Relaxed point defects in ThIrSn (P-62m)

Each is one defect in a periodic cell, named by the atoms that it adds and removes. Nearby atoms may have rearranged, and its site needn't be the most stable one. Unless it was free, the lattice is the bulk crystal's, which may come from another functional.

One Th vacancy (Ir18Sn18Th17), relaxed in r2SCAN:
53
Lattice="7.5492 0 -8.2777 -3.7746 6.5378 -8.2777 3.7746 6.5378 8.2777" pbc="T T T"
Sn 1.877 6.538 -14.449
Ir 3.769 6.538 -12.411
Sn 4.66 4.911 -10.324
Sn 1.711 6.538 -10.278
Sn 4.66 8.165 -10.324
Th 5.979 2.686 -8.278
Th 2.111 3.887 -8.275
Ir 3.683 6.538 -8.272
Th 6.869 6.538 -8.267
Th 2.111 9.189 -8.275
Th 5.979 10.39 -8.278
Sn -2.757 4.98 -6.272
Sn 1.699 6.538 -6.26
Sn -2.757 8.096 -6.272
Ir 3.776 2.166 -6.222
Ir 7.535 4.366 -6.225
Sn 4.659 4.908 -6.22
Sn 4.659 8.168 -6.22
Ir 7.535 8.71 -6.225
Ir 3.776 10.91 -6.222
Ir 0.027 4.223 -6.109
Ir 0.027 8.853 -6.109
Th 6.873 6.538 -4.172
Th 6 2.698 -4.148
Th 2.205 3.836 -4.121
Th -0.687 6.538 -4.079
Ir 3.759 6.538 -4.144
Th 2.205 9.24 -4.121
Th 6 10.378 -4.148
Ir 3.812 2.313 -2.158
Ir 3.812 10.763 -2.158
Ir 7.553 4.362 -2.073
Sn 4.729 4.927 -2.075
Sn 9.418 6.538 -2.116
Sn 4.729 8.148 -2.075
Ir 7.553 8.714 -2.073
Sn 1.018 1.558 -1.995
Ir -0.021 4.374 -2.037
Sn 1.895 6.538 -2.05
Ir -0.021 8.702 -2.037
Sn 1.018 11.518 -1.995
Th 2.237 3.786 0.002
Ir 3.774 6.538 0.001
Th 6.902 6.538 -0.006
Ir 11.138 6.538 0
Th 2.237 9.29 0.002
Sn 4.726 4.927 2.07
Sn 1.898 6.538 2.061
Sn 4.726 8.149 2.07
Th 2.229 3.821 4.14
Ir 3.779 6.538 4.145
Th 6.876 6.538 4.12
Th 2.229 9.255 4.14

One Ir vacancy (Ir17Sn18Th18), relaxed in r2SCAN:
53
Lattice="7.5492 0 -8.2777 -3.7746 6.5378 -8.2777 3.7746 6.5378 8.2777" pbc="T T T"
Ir 3.769 6.492 -12.404
Sn 4.702 8.174 -10.362
Sn 4.723 4.892 -10.331
Sn 1.869 6.53 -10.345
Th 5.976 2.663 -8.301
Th 2.224 3.856 -8.262
Th -0.677 6.536 -8.262
Ir 3.735 6.568 -8.287
Th 6.868 6.569 -8.301
Th 2.218 9.245 -8.282
Th 5.983 10.374 -8.282
Ir 7.543 13.026 -8.287
Sn 8.446 1.643 -6.207
Ir 3.858 2.213 -6.206
Ir 0 4.359 -6.211
Sn 4.749 4.94 -6.207
Sn 1.873 6.548 -6.206
Sn 4.708 8.174 -6.208
Ir 7.537 8.628 -6.206
Ir -0.071 8.772 -6.206
Ir 3.775 10.896 -6.194
Sn 8.491 11.424 -6.206
Sn 5.665 13.066 -6.208
Th 5.972 2.67 -4.118
Th 2.216 3.859 -4.139
Th -0.675 6.528 -4.139
Ir 3.738 6.566 -4.126
Th 6.876 6.569 -4.118
Th 2.214 9.233 -4.142
Th 5.996 10.376 -4.142
Ir 7.549 4.359 -2.173
Sn 0.951 1.644 -2.054
Ir 3.787 2.206 -2.067
Sn 4.728 4.917 -2.084
Sn 1.876 6.54 -2.054
Sn 9.443 6.523 -2.084
Sn 4.721 8.192 -2.068
Ir -0.029 8.715 -2.067
Ir 7.566 8.693 -2.067
Ir 3.775 10.896 -2.068
Sn 0.96 11.429 -2.068
Ir 0 4.359 -1.964
Th 2.255 3.844 -0.024
Th 6.897 6.532 -0.004
Ir 3.821 6.557 -0.009
Th 2.228 9.222 0.015
Sn 4.725 4.911 2.07
Sn 1.903 6.493 2.071
Sn 4.735 8.179 2.072
Th 6.889 6.542 4.136
Th 2.234 9.227 4.139
Th 2.251 3.837 4.16
Ir 3.817 6.556 4.151

One Sn vacancy (Ir18Sn17Th18), relaxed in r2SCAN:
53
Lattice="7.5492 0 -8.2777 -3.7746 6.5378 -8.2777 3.7746 6.5378 8.2777" pbc="T T T"
Ir 3.729 6.538 -12.43
Sn 4.736 4.899 -10.407
Sn 4.736 8.176 -10.407
Sn 1.895 6.538 -10.311
Th 5.966 2.727 -8.284
Ir 3.933 6.538 -8.345
Th 6.898 6.538 -8.311
Th 5.966 10.349 -8.284
Th 2.219 3.939 -8.213
Th -0.615 6.538 -8.201
Th 2.219 9.136 -8.213
Sn 8.428 1.624 -6.217
Ir 3.753 2.226 -6.202
Ir -0.138 4.291 -6.211
Ir 7.534 4.35 -6.22
Sn 4.664 4.968 -6.209
Sn 4.664 8.107 -6.209
Ir 7.534 8.726 -6.22
Ir -0.138 8.785 -6.211
Ir 3.753 10.85 -6.202
Sn 8.428 11.452 -6.217
Th 2.231 3.914 -4.175
Th -0.59 6.538 -4.247
Th 2.231 9.161 -4.175
Th 5.968 2.713 -4.145
Ir 3.935 6.538 -4.072
Th 6.883 6.538 -4.121
Th 5.968 10.362 -4.145
Sn 0.957 1.634 -2.069
Ir 0.04 4.363 -2.106
Ir 7.58 4.359 -2.06
Sn 1.912 6.538 -2.112
Sn 9.438 6.538 -2.066
Ir 0.04 8.712 -2.106
Ir 7.58 8.717 -2.06
Sn 0.957 11.441 -2.069
Ir 3.782 2.165 -2.048
Sn 4.747 4.859 -2.015
Sn 4.747 8.216 -2.015
Ir 3.782 10.911 -2.048
Th 2.21 3.846 -0.009
Ir 3.769 6.538 0.005
Th 6.877 6.538 -0.003
Ir 11.292 6.538 -0.008
Th 2.21 9.23 -0.009
Sn 4.732 4.912 2.075
Sn 1.87 6.538 2.067
Sn 9.402 6.538 2.062
Sn 4.732 8.164 2.075
Th 2.214 3.85 4.129
Ir 3.772 6.538 4.145
Th 2.214 9.226 4.129
Th 6.884 6.538 4.166
